Relaxed structures: I41/amd TiO2(112) on P42/nmc HfO2(100)

2 cells of TiO2(112) on 3 of HfO2(100), with [1-10] along [001]; the film is strained by −2.1% and −3.8% in the plane and +3.6% along its normal. The learned potential PET-MAD placed the film on the substrate, for up to three pairs of terminations. DFT then relaxed up to 6 Å on each side of the interface, with the rest of the substrate held and the rest of the film rigid, and the same atoms of each slab alone.

The strained slab of I41/amd TiO2(112) alone (64 O and 32 Ti atoms), relaxed in r2SCAN+rVV10:
96
Lattice="0 5.1523 0 -10.6927 0 0 0 0 32" pbc="T T F"
O -8.185 1.809 6.614
O -2.839 1.809 6.615
O -5.511 2.992 6.616
O -0.165 2.99 6.615
Ti -9.693 1.89 7.598
Ti -4.347 1.891 7.598
Ti -7.02 2.907 7.598
Ti -1.673 2.908 7.599
O -6.198 1.764 8.664
O -0.851 1.767 8.667
O -8.87 3.029 8.668
O -3.524 3.029 8.668
O -9.505 0.41 8.895
O -4.158 0.411 8.896
O -6.832 4.386 8.897
O -1.487 4.388 8.895
Ti -5.775 0.463 9.976
Ti -0.429 0.463 9.975
Ti -8.45 4.334 9.975
Ti -3.104 4.334 9.975
O -7.482 0.43 10.993
O -2.135 0.429 10.994
O -10.156 4.364 10.991
O -4.809 4.365 10.992
O -5.459 1.78 11.358
O -0.112 1.779 11.359
O -8.129 3.021 11.362
O -2.783 3.02 11.362
Ti -7.141 1.699 12.374
Ti -1.795 1.699 12.374
Ti -9.813 3.097 12.377
Ti -4.466 3.097 12.377
O -8.828 1.797 13.393
O -3.481 1.797 13.393
O -6.15 2.988 13.402
O -0.803 2.988 13.402
O -6.839 0.423 13.776
O -1.493 0.423 13.776
O -9.518 4.386 13.766
O -4.172 4.386 13.766
Ti -8.528 0.521 14.794
Ti -3.181 0.521 14.794
Ti -5.856 4.275 14.791
Ti -0.51 4.275 14.791
O -10.211 0.412 15.819
O -4.865 0.412 15.819
O -7.542 4.373 15.81
O -2.196 4.373 15.81
O -8.233 1.81 16.183
O -2.887 1.81 16.183
O -5.554 2.999 16.193
O -0.208 2.999 16.193
Ti -9.917 1.699 17.208
Ti -4.571 1.699 17.208
Ti -7.242 3.097 17.211
Ti -1.896 3.097 17.211
O -6.257 1.797 18.227
O -0.911 1.797 18.227
O -8.926 2.988 18.236
O -3.579 2.988 18.236
O -9.615 0.423 18.61
O -4.269 0.423 18.61
O -6.948 4.386 18.6
O -1.602 4.386 18.6
Ti -5.957 0.521 19.628
Ti -0.611 0.521 19.628
Ti -8.632 4.275 19.625
Ti -3.286 4.275 19.625
O -7.631 0.439 20.642
O -2.284 0.439 20.642
O -10.307 4.356 20.639
O -4.961 4.356 20.639
O -5.61 1.791 21.005
O -0.264 1.791 21.005
O -8.283 3.009 21.009
O -2.937 3.009 21.009
Ti -7.308 1.769 22.024
Ti -1.962 1.769 22.024
Ti -9.981 3.026 22.024
Ti -4.635 3.026 22.024
O -8.942 1.8 23.091
O -3.595 1.8 23.091
O -6.268 2.997 23.092
O -0.922 2.997 23.092
O -6.899 0.47 23.347
O -1.553 0.47 23.347
O -9.571 4.325 23.348
O -4.224 4.325 23.348
Ti -8.739 0.323 24.397
Ti -3.393 0.323 24.397
Ti -6.066 4.473 24.398
Ti -0.72 4.473 24.398
O -10.245 0.422 25.387
O -4.899 0.422 25.387
O -7.571 4.379 25.39
O -2.224 4.379 25.39
